Relaxed structures from a DFT study of a neutral C atom on As's site in clean GaAs(001)-c(4×4)α

They can include metastable forms and reference structures, such as a clean host or a free molecule. Learned potentials proposed many of the starting structures, and made any amorphous part.

A slab (As58CGa51H12), relaxed in r2SCAN+rVV10 with the first 28 atoms held:
122
Lattice="11.2954 0 0 0 11.2954 0 0 0 32.5" pbc="T T F"
H 3.413 0.589 6
H 9.061 0.589 6
H 5.058 2.235 6
H 10.706 2.235 6
H 0.589 3.413 6
H 6.237 3.413 6
H 3.413 6.237 6
H 9.061 6.237 6
H 5.058 7.882 6
H 10.706 7.882 6
H 0.589 9.061 6
H 6.237 9.061 6
As 4.236 1.412 6.994
As 9.883 1.412 6.994
As 1.412 4.236 6.994
As 7.06 4.236 6.994
As 4.236 7.06 6.994
As 9.883 7.06 6.994
As 1.412 9.883 6.994
As 7.06 9.883 6.994
Ga 0 0 8.406
Ga 5.648 0 8.406
Ga 2.824 2.824 8.406
Ga 8.472 2.824 8.406
Ga 0 5.648 8.406
Ga 5.648 5.648 8.406
Ga 2.824 8.472 8.406
Ga 8.472 8.472 8.406
As 1.423 1.374 9.815
As 7.071 1.374 9.816
As 4.197 4.246 9.817
As 9.845 4.246 9.82
As 1.421 7.022 9.816
As 7.07 7.021 9.814
As 4.196 9.895 9.817
As 9.846 9.894 9.817
Ga 5.613 2.787 11.201
Ga 11.261 2.784 11.202
Ga 5.611 8.433 11.197
Ga 11.258 8.434 11.203
Ga 2.749 5.574 11.265
Ga 8.395 5.579 11.267
Ga 2.75 11.225 11.266
Ga 8.401 11.225 11.266
As 4.193 1.369 12.62
As 9.844 1.366 12.624
As 4.191 7.015 12.616
As 9.834 7.02 12.623
As 1.348 4.169 12.665
As 6.991 4.174 12.667
As 1.346 9.82 12.664
As 6.994 9.817 12.657
Ga 2.789 2.767 14.064
Ga 8.439 2.775 14.057
Ga 5.576 5.603 14.066
Ga 11.224 5.596 14.056
Ga 2.784 8.413 14.055
Ga 8.426 8.422 14.065
Ga 5.588 11.247 14.054
Ga 11.236 11.245 14.071
As 7.017 1.357 15.443
As 1.356 7.003 15.444
As 1.369 1.359 15.463
As 4.176 4.191 15.488
As 9.827 4.19 15.482
As 7.007 7.007 15.461
As 4.186 9.831 15.468
As 9.821 9.837 15.486
Ga 5.631 2.771 16.876
Ga 11.262 2.771 16.896
Ga 2.726 5.595 16.898
Ga 8.4 5.606 16.905
Ga 5.602 8.414 16.89
Ga 11.238 8.389 16.881
Ga 2.775 11.242 16.887
Ga 8.418 11.279 16.9
As 4.203 1.374 18.267
As 9.824 1.4 18.311
As 7.044 4.147 18.311
As 1.322 4.207 18.329
As 4.164 6.996 18.277
As 9.857 6.966 18.314
As 1.337 9.828 18.259
As 7.019 9.841 18.284
Ga 2.777 2.777 19.683
Ga 5.551 5.527 19.671
Ga 2.719 8.402 19.678
Ga 8.466 8.442 19.68
Ga 11.236 11.244 19.694
Ga 5.631 11.277 19.696
Ga 8.651 2.976 19.838
Ga 11.028 5.385 19.857
C 9.837 4.172 20.94
As 1.294 1.442 21.048
As 7.051 6.929 20.964
As 4.089 9.916 21.044
As 7.091 1.429 21.062
As 1.301 6.964 21.072
As 4.167 4.149 21.175
As 9.859 9.84 21.161
Ga 8.626 5.321 22.048
Ga 11.031 3.042 22.17
Ga 5.534 8.363 22.242
Ga 2.626 5.539 22.547
Ga 2.683 0.108 22.565
Ga 8.54 0.13 22.556
Ga 5.559 2.605 22.552
Ga 0.149 8.531 22.579
As 9.799 6.914 23.598
As 6.993 9.749 23.658
As 7.142 4.153 23.751
As 10.138 1.374 23.893
As 1.224 4.07 23.884
As 4.193 7.005 23.892
As 4.143 1.363 24.107
As 1.282 10.061 24.117
Ga 6.45 6.348 24.413
Ga 9.3 3.479 24.623
Ga 3.495 9.242 24.556
As 8.116 8.018 25.08
As 10.858 5.331 25.204
As 5.331 10.781 25.208

A slab (As58CGa51H12), relaxed in r2SCAN+rVV10 with the first 28 atoms held:
122
Lattice="11.2954 0 0 0 11.2954 0 0 0 32.5" pbc="T T F"
H 3.413 0.589 6
H 9.061 0.589 6
H 5.058 2.235 6
H 10.706 2.235 6
H 0.589 3.413 6
H 6.237 3.413 6
H 3.413 6.237 6
H 9.061 6.237 6
H 5.058 7.882 6
H 10.706 7.882 6
H 0.589 9.061 6
H 6.237 9.061 6
As 4.236 1.412 6.994
As 9.883 1.412 6.994
As 1.412 4.236 6.994
As 7.06 4.236 6.994
As 4.236 7.06 6.994
As 9.883 7.06 6.994
As 1.412 9.883 6.994
As 7.06 9.883 6.994
Ga 0 0 8.406
Ga 5.648 0 8.406
Ga 2.824 2.824 8.406
Ga 8.472 2.824 8.406
Ga 0 5.648 8.406
Ga 5.648 5.648 8.406
Ga 2.824 8.472 8.406
Ga 8.472 8.472 8.406
As 1.423 1.374 9.813
As 7.071 1.373 9.824
As 4.197 4.247 9.819
As 9.845 4.245 9.814
As 1.422 7.022 9.821
As 7.07 7.021 9.811
As 4.197 9.895 9.814
As 9.846 9.894 9.819
Ga 5.607 2.789 11.209
Ga 11.257 2.784 11.195
Ga 5.612 8.434 11.192
Ga 11.258 8.436 11.206
Ga 2.751 5.574 11.271
Ga 8.396 5.573 11.257
Ga 2.752 11.225 11.26
Ga 8.403 11.22 11.275
As 4.183 1.366 12.625
As 9.85 1.369 12.626
As 4.199 7.02 12.617
As 9.832 7.01 12.615
As 1.341 4.164 12.662
As 6.996 4.179 12.666
As 1.352 9.826 12.664
As 6.992 9.807 12.663
Ga 2.766 2.758 14.068
Ga 8.428 2.766 14.055
Ga 5.595 5.619 14.067
Ga 11.222 5.595 14.051
Ga 2.792 8.421 14.053
Ga 8.42 8.395 14.064
Ga 5.587 11.246 14.053
Ga 11.254 11.262 14.073
As 7.012 1.352 15.443
As 4.181 4.189 15.445
As 1.36 7.005 15.427
As 9.826 9.831 15.44
As 1.368 1.361 15.515
As 9.821 4.185 15.477
As 7.011 7.004 15.511
As 4.188 9.836 15.478
Ga 2.759 5.6 16.846
Ga 11.248 8.418 16.839
Ga 5.591 2.766 16.855
Ga 11.214 2.774 16.924
Ga 8.405 5.559 16.936
Ga 5.607 8.451 16.93
Ga 2.811 11.248 16.934
Ga 8.423 11.236 16.864
As 4.268 1.356 18.326
As 9.766 1.357 18.307
As 6.998 4.099 18.319
As 1.375 4.202 18.274
As 4.162 6.996 18.266
As 9.848 7.02 18.268
As 1.341 9.822 18.262
As 7.012 9.903 18.328
Ga 2.806 2.787 19.671
Ga 5.516 5.505 19.661
Ga 11.243 5.599 19.693
Ga 2.772 8.444 19.68
Ga 8.472 8.479 19.671
Ga 11.203 11.22 19.675
Ga 5.851 0.179 19.887
Ga 8.199 2.532 19.857
As 6.983 6.987 20.912
As 1.359 1.363 21.004
C 7.039 1.367 21.041
As 9.827 4.063 20.972
As 4.187 9.956 20.991
As 1.371 7.029 21.135
As 4.217 4.088 21.187
As 9.789 9.905 21.172
Ga 8.397 5.527 22.246
Ga 8.303 0.355 22.277
Ga 5.787 2.389 22.255
Ga 5.515 8.387 22.259
Ga 2.768 0.059 22.511
Ga 11.291 2.73 22.497
Ga 2.667 5.483 22.57
Ga 0.105 8.607 22.581
As 6.983 9.8 23.616
As 9.777 6.993 23.667
As 7.018 4.148 23.811
As 9.892 1.285 23.939
As 4.292 1.372 23.931
As 4.174 7.025 23.892
As 1.327 4.085 24.064
As 1.291 10.126 24.091
Ga 9.235 3.512 24.543
Ga 6.411 6.378 24.5
Ga 3.477 9.264 24.546
As 8.085 8.109 25.123
As 10.814 5.318 25.213
As 5.33 10.793 25.171

A slab (As58CGa51H12, net moment 0.9 μB), relaxed in r2SCAN+rVV10 with the first 28 atoms held:
122
Lattice="11.2954 0 0 0 11.2954 0 0 0 32.5" pbc="T T F"
H 3.413 0.589 6
H 9.061 0.589 6
H 5.058 2.235 6
H 10.706 2.235 6
H 0.589 3.413 6
H 6.237 3.413 6
H 3.413 6.237 6
H 9.061 6.237 6
H 5.058 7.882 6
H 10.706 7.882 6
H 0.589 9.061 6
H 6.237 9.061 6
As 4.236 1.412 6.994
As 9.883 1.412 6.994
As 1.412 4.236 6.994
As 7.06 4.236 6.994
As 4.236 7.06 6.994
As 9.883 7.06 6.994
As 1.412 9.883 6.994
As 7.06 9.883 6.994
Ga 0 0 8.406
Ga 5.648 0 8.406
Ga 2.824 2.824 8.406
Ga 8.472 2.824 8.406
Ga 0 5.648 8.406
Ga 5.648 5.648 8.406
Ga 2.824 8.472 8.406
Ga 8.472 8.472 8.406
As 1.422 1.374 9.822
As 7.071 1.374 9.816
As 4.198 4.245 9.817
As 9.845 4.246 9.815
As 1.423 7.022 9.816
As 7.069 7.022 9.817
As 4.197 9.894 9.815
As 9.847 9.894 9.817
Ga 5.61 2.784 11.199
Ga 11.255 2.791 11.204
Ga 5.609 8.436 11.197
Ga 11.262 8.437 11.2
Ga 2.75 5.575 11.264
Ga 8.4 5.575 11.262
Ga 2.755 11.22 11.268
Ga 8.403 11.226 11.264
As 4.198 1.364 12.624
As 9.837 1.373 12.626
As 4.19 7.017 12.618
As 9.841 7.016 12.615
As 1.343 4.177 12.666
As 6.995 4.17 12.66
As 1.352 9.816 12.669
As 6.995 9.82 12.657
Ga 2.774 2.757 14.049
Ga 5.586 5.602 14.05
Ga 8.43 8.413 14.046
Ga 8.418 2.766 14.067
Ga 11.231 5.615 14.063
Ga 2.782 8.402 14.066
Ga 5.598 11.247 14.063
Ga 11.245 11.262 14.056
As 9.831 9.838 15.446
As 1.369 1.362 15.472
As 7.012 1.352 15.486
As 4.176 4.184 15.45
As 9.826 4.191 15.466
As 1.358 7.006 15.486
As 7.012 7.006 15.453
As 4.184 9.832 15.466
Ga 5.554 2.754 16.879
Ga 11.242 2.785 16.886
Ga 2.748 5.549 16.888
Ga 8.408 5.598 16.88
Ga 5.603 8.414 16.872
Ga 11.252 8.463 16.883
Ga 2.78 11.236 16.895
Ga 8.457 11.247 16.892
As 9.9 1.329 18.308
As 4.129 1.387 18.327
As 1.384 4.128 18.333
As 6.992 4.158 18.26
As 4.16 6.995 18.254
As 9.846 7.02 18.263
As 7.016 9.844 18.27
As 1.326 9.897 18.314
Ga 8.438 2.744 19.641
Ga 5.493 5.496 19.642
Ga 2.746 8.435 19.641
Ga 11.256 5.595 19.668
Ga 8.485 8.483 19.664
Ga 5.592 11.259 19.668
Ga 0.174 0.176 19.885
Ga 2.541 2.54 19.887
As 6.978 6.978 20.914
C 1.36 1.36 21.008
As 9.937 4.072 21.033
As 4.07 9.938 21.033
As 7.029 1.365 21.093
As 4.096 4.097 21.115
As 1.366 7.029 21.093
As 9.906 9.907 21.092
Ga 8.389 5.5 22.244
Ga 5.501 8.391 22.243
Ga 2.475 0.233 22.267
Ga 0.234 2.477 22.266
Ga 8.572 0.096 22.522
Ga 5.53 2.679 22.514
Ga 2.677 5.529 22.516
Ga 0.097 8.573 22.521
As 9.772 6.978 23.649
As 6.978 9.773 23.65
As 4.036 1.366 23.904
As 1.366 4.036 23.906
As 7.043 4.161 23.902
As 4.161 7.044 23.899
As 10.157 1.232 23.971
As 1.231 10.157 23.973
Ga 9.321 3.425 24.402
Ga 3.424 9.322 24.402
Ga 6.39 6.391 24.539
As 10.866 5.223 25.088
As 8.083 8.083 25.147
As 5.223 10.866 25.088

A slab (As58CGa51H12), relaxed in r2SCAN+rVV10 with the first 28 atoms held:
122
Lattice="11.2954 0 0 0 11.2954 0 0 0 32.5" pbc="T T F"
H 3.413 0.589 6
H 9.061 0.589 6
H 5.058 2.235 6
H 10.706 2.235 6
H 0.589 3.413 6
H 6.237 3.413 6
H 3.413 6.237 6
H 9.061 6.237 6
H 5.058 7.882 6
H 10.706 7.882 6
H 0.589 9.061 6
H 6.237 9.061 6
As 4.236 1.412 6.994
As 9.883 1.412 6.994
As 1.412 4.236 6.994
As 7.06 4.236 6.994
As 4.236 7.06 6.994
As 9.883 7.06 6.994
As 1.412 9.883 6.994
As 7.06 9.883 6.994
Ga 0 0 8.406
Ga 5.648 0 8.406
Ga 2.824 2.824 8.406
Ga 8.472 2.824 8.406
Ga 0 5.648 8.406
Ga 5.648 5.648 8.406
Ga 2.824 8.472 8.406
Ga 8.472 8.472 8.406
As 1.416 1.377 9.816
As 7.075 1.373 9.819
As 9.846 4.243 9.813
As 4.197 4.25 9.82
As 1.424 7.024 9.816
As 7.067 7.021 9.812
As 4.2 9.888 9.816
As 9.848 9.896 9.817
Ga 5.608 2.782 11.2
Ga 11.249 2.785 11.209
Ga 5.609 8.424 11.207
Ga 11.266 8.441 11.201
Ga 2.757 5.59 11.276
Ga 8.397 5.574 11.254
Ga 2.759 11.231 11.256
Ga 8.415 11.231 11.277
As 4.193 1.366 12.617
As 9.838 7.014 12.599
As 6.995 9.817 12.649
As 9.844 1.374 12.658
As 1.346 4.172 12.653
As 6.996 4.17 12.654
As 4.198 7.019 12.654
As 1.359 9.83 12.657
Ga 11.228 5.605 14.038
Ga 8.429 8.408 14.035
Ga 2.777 2.77 14.055
Ga 8.394 2.767 14.087
Ga 5.588 5.567 14.083
Ga 2.798 8.46 14.083
Ga 5.593 11.241 14.057
Ga 11.285 11.267 14.085
As 1.366 7.01 15.42
As 7.012 7.005 15.449
As 9.831 9.838 15.423
As 1.437 1.35 15.51
As 6.946 1.372 15.485
As 4.2 4.122 15.491
As 9.829 4.189 15.459
As 4.175 9.9 15.517
Ga 2.76 5.576 16.82
Ga 11.282 8.458 16.822
Ga 8.401 11.241 16.823
Ga 11.275 2.782 16.858
Ga 8.387 5.574 16.876
Ga 5.61 8.436 16.862
Ga 5.371 2.538 17.043
Ga 3.008 0.185 17.081
As 9.835 1.341 18.221
C 4.202 1.376 18.222
As 6.933 4.096 18.207
As 4.164 6.994 18.225
As 9.858 7.03 18.225
As 1.41 9.898 18.199
As 1.445 4.135 18.263
As 6.964 9.91 18.261
Ga 5.375 0.197 19.401
Ga 3.026 2.541 19.413
Ga 8.404 2.751 19.624
Ga 5.529 5.506 19.62
Ga 11.29 5.595 19.625
Ga 2.747 8.441 19.623
Ga 8.455 8.498 19.62
Ga 11.251 11.223 19.653
As 1.443 1.372 20.918
As 7 6.987 20.859
As 4.131 9.964 20.913
As 6.958 1.349 20.994
As 9.901 4.12 20.971
As 4.151 4.076 21.062
As 1.368 7.03 21.066
As 9.857 9.851 21.125
Ga 5.554 8.442 22.145
Ga 8.391 5.539 22.215
Ga 0.094 2.743 22.429
Ga 2.744 0.034 22.476
Ga 8.523 0.149 22.477
Ga 5.543 2.636 22.508
Ga 2.646 5.479 22.456
Ga 0.14 8.563 22.551
As 9.773 6.986 23.646
As 6.994 9.774 23.627
As 4.206 7.043 23.741
As 7.04 4.19 23.856
As 4.132 1.345 24.04
As 10.081 1.291 23.979
As 1.376 4.11 24.026
As 1.294 10.08 24.075
Ga 9.274 3.48 24.492
Ga 6.399 6.415 24.492
Ga 3.487 9.234 24.502
As 8.088 8.097 25.132
As 10.821 5.304 25.167
As 5.318 10.783 25.174

A slab (As58CGa51H12, net moment 0.3 μB), relaxed in r2SCAN+rVV10 with the first 28 atoms held:
122
Lattice="11.2954 0 0 0 11.2954 0 0 0 32.5" pbc="T T F"
H 3.413 0.589 6
H 9.061 0.589 6
H 5.058 2.235 6
H 10.706 2.235 6
H 0.589 3.413 6
H 6.237 3.413 6
H 3.413 6.237 6
H 9.061 6.237 6
H 5.058 7.882 6
H 10.706 7.882 6
H 0.589 9.061 6
H 6.237 9.061 6
As 4.236 1.412 6.994
As 9.883 1.412 6.994
As 1.412 4.236 6.994
As 7.06 4.236 6.994
As 4.236 7.06 6.994
As 9.883 7.06 6.994
As 1.412 9.883 6.994
As 7.06 9.883 6.994
Ga 0 0 8.406
Ga 5.648 0 8.406
Ga 2.824 2.824 8.406
Ga 8.472 2.824 8.406
Ga 0 5.648 8.406
Ga 5.648 5.648 8.406
Ga 2.824 8.472 8.406
Ga 8.472 8.472 8.406
As 1.42 1.377 9.803
As 7.067 1.375 9.839
As 4.202 4.247 9.813
As 9.847 4.244 9.806
As 1.418 7.026 9.839
As 7.066 7.024 9.808
As 4.202 9.889 9.806
As 9.846 9.89 9.814
Ga 5.627 2.829 11.226
Ga 11.266 2.793 11.183
Ga 5.614 8.443 11.2
Ga 11.227 8.43 11.229
Ga 2.76 11.233 11.24
Ga 2.798 5.598 11.284
Ga 8.412 5.582 11.254
Ga 8.398 11.197 11.284
As 4.201 1.373 12.594
As 9.846 1.375 12.594
As 1.353 4.183 12.633
As 1.357 9.825 12.635
As 6.989 4.249 12.693
As 4.27 7.008 12.656
As 9.772 7.036 12.655
As 7.015 9.758 12.689
Ga 2.816 2.803 14.015
Ga 8.445 2.803 14.008
Ga 11.218 5.609 14.007
Ga 2.817 8.43 14.01
Ga 5.593 11.234 14.007
Ga 11.223 11.238 14.021
Ga 5.835 5.846 14.238
Ga 8.199 8.191 14.235
As 1.377 1.372 15.41
As 7.023 1.363 15.384
As 4.255 4.261 15.367
As 9.773 4.262 15.441
As 1.368 7.017 15.385
C 7.02 7.016 15.409
As 4.259 9.779 15.442
As 9.772 9.778 15.365
Ga 8.189 5.844 16.593
Ga 5.848 8.194 16.589
Ga 5.608 2.796 16.772
Ga 11.236 2.816 16.804
Ga 2.791 5.602 16.78
Ga 11.239 8.44 16.778
Ga 2.812 11.231 16.811
Ga 8.435 11.235 16.785
As 7.016 4.241 18.125
As 4.242 7.017 18.121
As 9.789 7.024 18.131
As 7.023 9.787 18.137
As 4.214 1.387 18.194
As 9.843 1.353 18.182
As 1.385 4.211 18.2
As 1.351 9.84 18.188
Ga 8.427 2.806 19.536
Ga 2.807 8.424 19.537
Ga 2.795 2.792 19.612
Ga 5.528 5.529 19.56
Ga 11.226 5.636 19.558
Ga 8.495 8.492 19.586
Ga 5.633 11.228 19.558
Ga 11.241 11.243 19.623
As 7 6.998 20.833
As 9.905 4.131 20.948
As 4.13 9.906 20.948
As 1.378 1.376 20.979
As 7.045 1.376 20.987
As 1.376 7.043 20.988
As 4.168 4.168 21.109
As 9.867 9.867 21.113
Ga 8.39 5.55 22.177
Ga 5.552 8.391 22.175
Ga 2.761 0.045 22.47
Ga 8.572 0.174 22.505
Ga 5.546 2.627 22.471
Ga 0.047 2.762 22.469
Ga 2.626 5.545 22.472
Ga 0.175 8.572 22.505
As 9.782 6.998 23.602
As 6.999 9.782 23.603
As 7.042 4.197 23.814
As 4.199 7.042 23.811
As 4.149 1.357 24.021
As 1.358 4.148 24.022
As 10.084 1.309 24.056
As 1.309 10.082 24.058
Ga 9.254 3.499 24.508
Ga 6.413 6.412 24.479
Ga 3.5 9.253 24.508
As 8.106 8.105 25.1
As 10.799 5.339 25.16
As 5.34 10.799 25.16

A slab (As58CGa51H12), relaxed in r2SCAN+rVV10 with the first 28 atoms held:
122
Lattice="11.2954 0 0 0 11.2954 0 0 0 32.5" pbc="T T F"
H 3.413 0.589 6
H 9.061 0.589 6
H 5.058 2.235 6
H 10.706 2.235 6
H 0.589 3.413 6
H 6.237 3.413 6
H 3.413 6.237 6
H 9.061 6.237 6
H 5.058 7.882 6
H 10.706 7.882 6
H 0.589 9.061 6
H 6.237 9.061 6
As 4.236 1.412 6.994
As 9.883 1.412 6.994
As 1.412 4.236 6.994
As 7.06 4.236 6.994
As 4.236 7.06 6.994
As 9.883 7.06 6.994
As 1.412 9.883 6.994
As 7.06 9.883 6.994
Ga 0 0 8.406
Ga 5.648 0 8.406
Ga 2.824 2.824 8.406
Ga 8.472 2.824 8.406
Ga 0 5.648 8.406
Ga 5.648 5.648 8.406
Ga 2.824 8.472 8.406
Ga 8.472 8.472 8.406
As 1.423 1.378 9.809
As 7.066 1.378 9.81
As 4.201 4.243 9.814
As 9.848 4.242 9.835
As 1.42 7.024 9.81
As 7.066 7.022 9.809
As 4.201 9.89 9.836
As 9.849 9.892 9.808
Ga 0.006 2.803 11.22
Ga 5.622 2.789 11.207
Ga 5.606 8.403 11.219
Ga 11.266 8.443 11.191
Ga 8.41 11.233 11.248
Ga 2.757 5.591 11.262
Ga 8.373 5.574 11.274
Ga 2.773 11.27 11.278
As 9.852 1.383 12.597
As 9.84 7.015 12.591
As 1.365 9.832 12.637
As 6.995 9.822 12.632
As 4.181 1.438 12.656
As 1.417 4.162 12.693
As 6.943 4.196 12.691
As 4.217 6.957 12.657
Ga 11.283 0.001 14.02
Ga 8.424 2.781 14.011
Ga 11.259 5.613 14.007
Ga 2.797 8.408 14.012
Ga 8.404 8.39 14.015
Ga 5.598 11.274 14.01
Ga 3.018 3.007 14.228
Ga 5.373 5.381 14.231
As 1.442 1.436 15.391
As 6.956 1.432 15.41
C 4.191 4.195 15.386
As 9.837 4.202 15.425
As 1.435 6.95 15.409
As 6.956 6.951 15.391
As 4.196 9.842 15.426
As 9.837 9.843 15.384
Ga 5.374 3.014 16.548
Ga 3.009 5.369 16.552
Ga 11.284 2.787 16.816
Ga 8.403 5.618 16.831
Ga 5.623 8.407 16.824
Ga 11.288 8.409 16.762
Ga 2.782 11.28 16.824
Ga 8.404 11.283 16.769
As 4.226 1.46 18.132
As 1.459 4.225 18.136
As 6.933 4.156 18.125
As 4.157 6.935 18.119
As 9.843 1.352 18.181
As 9.864 7.04 18.194
As 1.349 9.841 18.187
As 7.038 9.862 18.2
Ga 8.392 2.769 19.534
Ga 2.771 8.39 19.534
Ga 5.621 0.021 19.558
Ga 2.794 2.792 19.593
Ga 5.54 5.542 19.563
Ga 0.02 5.623 19.557
Ga 8.496 8.494 19.607
Ga 11.236 11.239 19.623
As 7.004 7.004 20.84
As 9.909 4.128 20.897
As 4.126 9.91 20.897
As 1.378 1.378 20.968
As 7.04 1.384 21.034
As 1.384 7.04 21.034
As 4.168 4.17 21.103
As 9.87 9.871 21.126
Ga 8.416 5.549 22.159
Ga 5.55 8.418 22.158
Ga 2.764 0.033 22.446
Ga 0.034 2.765 22.445
Ga 8.571 0.168 22.525
Ga 5.539 2.65 22.489
Ga 2.649 5.539 22.49
Ga 0.168 8.573 22.524
As 9.784 6.997 23.608
As 6.997 9.785 23.609
As 7.058 4.211 23.802
As 4.211 7.059 23.8
As 4.136 1.352 24.01
As 1.351 4.137 24.011
As 10.093 1.314 24.055
As 1.312 10.093 24.056
Ga 9.26 3.5 24.513
Ga 6.42 6.42 24.473
Ga 3.498 9.26 24.513
As 8.106 8.106 25.101
As 10.808 5.337 25.162
As 5.336 10.809 25.162

A slab (As58CGa51H12, net moment 0.3 μB), relaxed in r2SCAN+rVV10 with the first 28 atoms held:
122
Lattice="11.2954 0 0 0 11.2954 0 0 0 32.5" pbc="T T F"
H 3.413 0.589 6
H 9.061 0.589 6
H 5.058 2.235 6
H 10.706 2.235 6
H 0.589 3.413 6
H 6.237 3.413 6
H 3.413 6.237 6
H 9.061 6.237 6
H 5.058 7.882 6
H 10.706 7.882 6
H 0.589 9.061 6
H 6.237 9.061 6
As 4.236 1.412 6.994
As 9.883 1.412 6.994
As 1.412 4.236 6.994
As 7.06 4.236 6.994
As 4.236 7.06 6.994
As 9.883 7.06 6.994
As 1.412 9.883 6.994
As 7.06 9.883 6.994
Ga 0 0 8.406
Ga 5.648 0 8.406
Ga 2.824 2.824 8.406
Ga 8.472 2.824 8.406
Ga 0 5.648 8.406
Ga 5.648 5.648 8.406
Ga 2.824 8.472 8.406
Ga 8.472 8.472 8.406
As 1.418 1.379 9.806
As 7.071 1.378 9.812
As 4.199 4.243 9.84
As 9.849 4.243 9.809
As 1.419 7.022 9.813
As 7.068 7.023 9.805
As 4.2 9.892 9.803
As 9.849 9.89 9.84
Ga 5.654 2.801 11.226
Ga 11.268 2.79 11.202
Ga 5.616 8.441 11.181
Ga 11.255 8.403 11.228
Ga 2.761 11.232 11.241
Ga 2.724 5.574 11.283
Ga 8.405 5.588 11.254
Ga 8.421 11.271 11.285
As 4.199 1.374 12.594
As 4.198 7.021 12.592
As 1.354 9.829 12.636
As 7.005 9.825 12.63
As 9.832 1.446 12.658
As 1.287 4.192 12.692
As 7.072 4.165 12.693
As 9.858 6.95 12.654
Ga 2.768 2.771 14.005
Ga 5.622 5.619 14.006
Ga 2.768 8.4 14.02
Ga 8.433 8.399 14.005
Ga 5.624 11.28 14.017
Ga 11.253 11.287 14.012
Ga 8.67 3.014 14.238
Ga 11.011 5.377 14.236
As 1.311 1.437 15.434
As 7.085 1.427 15.361
As 4.191 4.198 15.391
C 9.837 4.199 15.413
As 1.303 6.954 15.361
As 7.084 6.952 15.431
As 4.195 9.842 15.421
As 9.836 9.842 15.389
Ga 11.025 3.023 16.585
Ga 8.657 5.376 16.589
Ga 5.629 2.772 16.773
Ga 2.751 5.61 16.78
Ga 5.645 8.398 16.811
Ga 11.262 8.415 16.778
Ga 2.755 11.286 16.811
Ga 8.426 11.274 16.786
As 9.855 1.423 18.119
As 1.313 4.197 18.136
As 7.072 4.183 18.125
As 9.845 6.968 18.131
As 4.207 1.391 18.194
As 4.17 7.005 18.184
As 1.346 9.844 18.188
As 7.035 9.858 18.201
Ga 5.576 5.529 19.528
Ga 2.752 2.804 19.563
Ga 8.427 2.757 19.569
Ga 11.274 5.635 19.588
Ga 2.764 8.436 19.589
Ga 8.494 8.443 19.557
Ga 5.621 11.271 19.609
Ga 11.228 11.284 19.572
As 7 6.996 20.836
As 9.906 4.13 20.949
As 1.369 1.382 20.961
As 7.041 1.377 21.042
As 1.373 7.044 21.042
As 4.123 9.913 20.968
As 4.165 4.171 21.056
As 9.866 9.87 21.061
Ga 8.392 5.547 22.18
Ga 5.552 8.39 22.18
Ga 2.745 0.06 22.47
Ga 8.579 0.145 22.509
Ga 5.522 2.65 22.474
Ga 0.046 2.762 22.461
Ga 2.657 5.537 22.476
Ga 0.152 8.594 22.506
As 9.772 7.009 23.604
As 7.002 9.772 23.612
As 7.034 4.205 23.817
As 4.207 7.041 23.821
As 4.131 1.372 24.024
As 1.369 4.137 24.015
As 10.092 1.3 24.05
As 1.296 10.097 24.061
Ga 9.253 3.491 24.487
Ga 6.416 6.414 24.506
Ga 3.488 9.258 24.493
As 10.805 5.333 25.142
As 8.106 8.105 25.121
As 5.327 10.807 25.148
